Relaxed structures from a DFT study of Cl at the Σ3 (112)[1-10] symmetric tilt grain boundary in fcc Cu

They can include metastable forms and reference structures, such as a clean host or a free molecule. Learned potentials proposed many of the starting structures, and made any amorphous part.

A slab (ClCu231), relaxed in r2SCAN with the first 20 atoms held:
232
Lattice="5.0567 6.1932 0 -5.0567 6.1932 0 0 0 54.39" pbc="T T F"
Cu -2.526 3.67 26.237
Cu 0.003 3.67 26.237
Cu 2.531 3.67 26.237
Cu 0.003 9.863 26.237
Cu -3.79 5.796 26.675
Cu -1.262 5.796 26.675
Cu 1.267 5.796 26.675
Cu 3.795 5.796 26.675
Cu -1.262 1.969 27.656
Cu 1.267 1.969 27.656
Cu -1.262 8.162 27.656
Cu 1.267 8.162 27.656
Cu 0.003 0.103 28.703
Cu -1.262 4.193 28.675
Cu 1.267 4.193 28.675
Cu -2.526 6.297 28.703
Cu 0.003 6.297 28.703
Cu 2.531 6.297 28.703
Cu -1.262 10.386 28.675
Cu 1.267 10.386 28.675
Cl -0.167 8.432 5.549
Cu 1.254 9.939 6.419
Cu 1.211 3.741 6.503
Cu -1.284 3.761 6.49
Cu -2.574 5.759 7.118
Cu -0.006 5.771 7.108
Cu 2.533 5.754 7.153
Cu -0.013 11.984 7.16
Cu -1.289 7.866 7.679
Cu -1.271 1.638 7.774
Cu 1.25 1.642 7.783
Cu 1.278 7.818 7.796
Cu 2.544 3.703 8.532
Cu -2.564 3.701 8.551
Cu -0.009 3.695 8.569
Cu -0.031 9.921 8.561
Cu -3.807 5.793 9.287
Cu -1.27 5.82 9.255
Cu 1.247 5.792 9.279
Cu 3.777 5.791 9.279
Cu -2.525 7.864 9.947
Cu -0.013 1.665 10.01
Cu -0.014 7.871 9.961
Cu 2.515 7.862 9.994
Cu -1.276 3.746 10.716
Cu 1.256 3.735 10.733
Cu -1.28 9.924 10.73
Cu 1.255 9.926 10.738
Cu -2.537 5.803 11.447
Cu -0.009 5.803 11.456
Cu 2.521 5.801 11.459
Cu -0.013 11.992 11.462
Cu -1.276 1.675 12.186
Cu 1.267 1.671 12.173
Cu -1.272 7.862 12.168
Cu 1.25 7.862 12.182
Cu -2.535 3.734 12.915
Cu -0.009 3.733 12.916
Cu 2.521 3.733 12.918
Cu -0.01 9.927 12.915
Cu -3.8 5.799 13.644
Cu -1.274 5.798 13.64
Cu 1.258 5.797 13.646
Cu 3.784 5.8 13.65
Cu -0.004 1.667 14.368
Cu -2.533 7.861 14.373
Cu -0.01 7.862 14.372
Cu 2.519 7.862 14.376
Cu -1.27 3.731 15.106
Cu 1.258 3.73 15.104
Cu -1.27 9.924 15.106
Cu 1.258 9.925 15.102
Cu -2.534 5.794 15.834
Cu -0.006 5.793 15.829
Cu 2.524 5.793 15.837
Cu -0.004 11.986 15.836
Cu -1.267 1.663 16.558
Cu 1.26 1.663 16.56
Cu -1.269 7.858 16.564
Cu 1.258 7.857 16.561
Cu -2.533 3.726 17.297
Cu -0.004 3.726 17.298
Cu 2.524 3.726 17.298
Cu -0.003 9.919 17.298
Cu -3.795 5.788 18.025
Cu -1.266 5.788 18.022
Cu 1.259 5.788 18.023
Cu 3.789 5.788 18.025
Cu -0.002 1.659 18.745
Cu -2.531 7.852 18.748
Cu -0.002 7.853 18.749
Cu 2.526 7.852 18.744
Cu -1.266 3.722 19.495
Cu 1.263 3.722 19.495
Cu -1.266 9.915 19.494
Cu 1.262 9.915 19.496
Cu -2.529 5.783 20.21
Cu -0.001 5.783 20.212
Cu 2.527 5.783 20.211
Cu -0.001 11.976 20.212
Cu -1.265 1.656 20.928
Cu 1.263 1.656 20.93
Cu -1.265 7.849 20.93
Cu 1.265 7.849 20.93
Cu -2.528 3.717 21.703
Cu 0 3.717 21.702
Cu 2.529 3.717 21.703
Cu 0 9.91 21.702
Cu -3.791 5.774 22.391
Cu -1.264 5.774 22.392
Cu 1.265 5.774 22.392
Cu 3.793 5.774 22.392
Cu 0.001 1.652 23.105
Cu -2.527 7.845 23.105
Cu 0.002 7.845 23.104
Cu 2.531 7.845 23.105
Cu -1.262 3.711 23.931
Cu 1.266 3.711 23.931
Cu -1.262 9.904 23.932
Cu 1.266 9.904 23.931
Cu -2.526 5.763 24.556
Cu 0.002 5.763 24.556
Cu 2.531 5.763 24.556
Cu 0.003 11.956 24.555
Cu -1.26 1.648 25.267
Cu 1.268 1.648 25.266
Cu -1.26 7.841 25.266
Cu 1.268 7.841 25.266
Cu 0.004 2.363 29.82
Cu -2.525 8.556 29.82
Cu 0.004 8.556 29.819
Cu 2.532 8.556 29.82
Cu -3.789 6.604 30.742
Cu -1.26 6.604 30.742
Cu 1.268 6.604 30.742
Cu 3.797 6.604 30.742
Cu -2.523 4.52 31.044
Cu 0.005 4.52 31.043
Cu 2.533 4.52 31.044
Cu 0.005 10.713 31.044
Cu -1.259 2.549 32.007
Cu 1.269 2.549 32.007
Cu -1.259 8.742 32.006
Cu 1.269 8.742 32.007
Cu 0.003 0.492 32.82
Cu -2.525 6.686 32.82
Cu 0.004 6.685 32.82
Cu 2.532 6.686 32.82
Cu -1.262 4.622 33.361
Cu 1.267 4.622 33.361
Cu -1.261 10.815 33.361
Cu 1.267 10.815 33.361
Cu 0.003 2.584 34.195
Cu -2.526 8.777 34.195
Cu 0.002 8.777 34.195
Cu 2.531 8.777 34.195
Cu -3.791 6.706 34.951
Cu -1.262 6.706 34.951
Cu 1.266 6.706 34.951
Cu 3.794 6.706 34.951
Cu -2.528 4.645 35.605
Cu 0 4.645 35.605
Cu 2.529 4.645 35.605
Cu 0 10.838 35.605
Cu -1.264 2.59 36.381
Cu 1.264 2.59 36.381
Cu -1.264 8.783 36.381
Cu 1.264 8.783 36.381
Cu -0.002 0.522 37.118
Cu -2.53 6.715 37.118
Cu -0.002 6.715 37.118
Cu 2.527 6.715 37.118
Cu -3.795 4.654 37.818
Cu -1.267 4.654 37.818
Cu 1.261 4.654 37.818
Cu 3.79 4.654 37.818
Cu -0.003 2.593 38.567
Cu -2.531 8.786 38.567
Cu -0.002 8.786 38.567
Cu 2.526 8.786 38.567
Cu -3.796 6.721 39.3
Cu -1.268 6.721 39.3
Cu 1.261 6.721 39.3
Cu 3.789 6.721 39.3
Cu -2.533 4.659 40.017
Cu -0.005 4.659 40.017
Cu 2.523 4.659 40.017
Cu -0.005 10.852 40.017
Cu -1.27 2.598 40.753
Cu 1.258 2.598 40.753
Cu -1.27 8.791 40.753
Cu 1.258 8.791 40.753
Cu -0.006 0.532 41.485
Cu -2.535 6.725 41.485
Cu -0.007 6.725 41.485
Cu 2.522 6.725 41.485
Cu -3.799 4.663 42.215
Cu -1.271 4.663 42.215
Cu 1.257 4.663 42.215
Cu 3.786 4.663 42.215
Cu -0.007 2.6 42.942
Cu -2.535 8.794 42.942
Cu -0.007 8.794 42.942
Cu 2.521 8.794 42.942
Cu -3.801 6.729 43.673
Cu -1.273 6.729 43.673
Cu 1.256 6.729 43.673
Cu 3.784 6.729 43.673
Cu -2.538 4.66 44.41
Cu -0.01 4.66 44.41
Cu 2.519 4.66 44.41
Cu -0.009 10.853 44.41
Cu -1.275 2.604 45.129
Cu 1.254 2.604 45.128
Cu -1.274 8.797 45.128
Cu 1.254 8.797 45.128
Cu -0.01 0.504 45.842
Cu -2.539 6.697 45.842
Cu -0.011 6.697 45.842
Cu 2.518 6.697 45.842
Cu -1.275 4.646 46.641
Cu 1.253 4.646 46.641
Cu 3.782 4.646 46.641
Cu 1.254 10.839 46.641
Cu -0.01 2.602 47.296
Cu -2.538 8.796 47.296
Cu -0.01 8.796 47.296
Cu 2.518 8.796 47.296
Cu -3.802 6.77 47.925
Cu -1.274 6.77 47.925
Cu 1.254 6.77 47.925
Cu 3.783 6.77 47.925
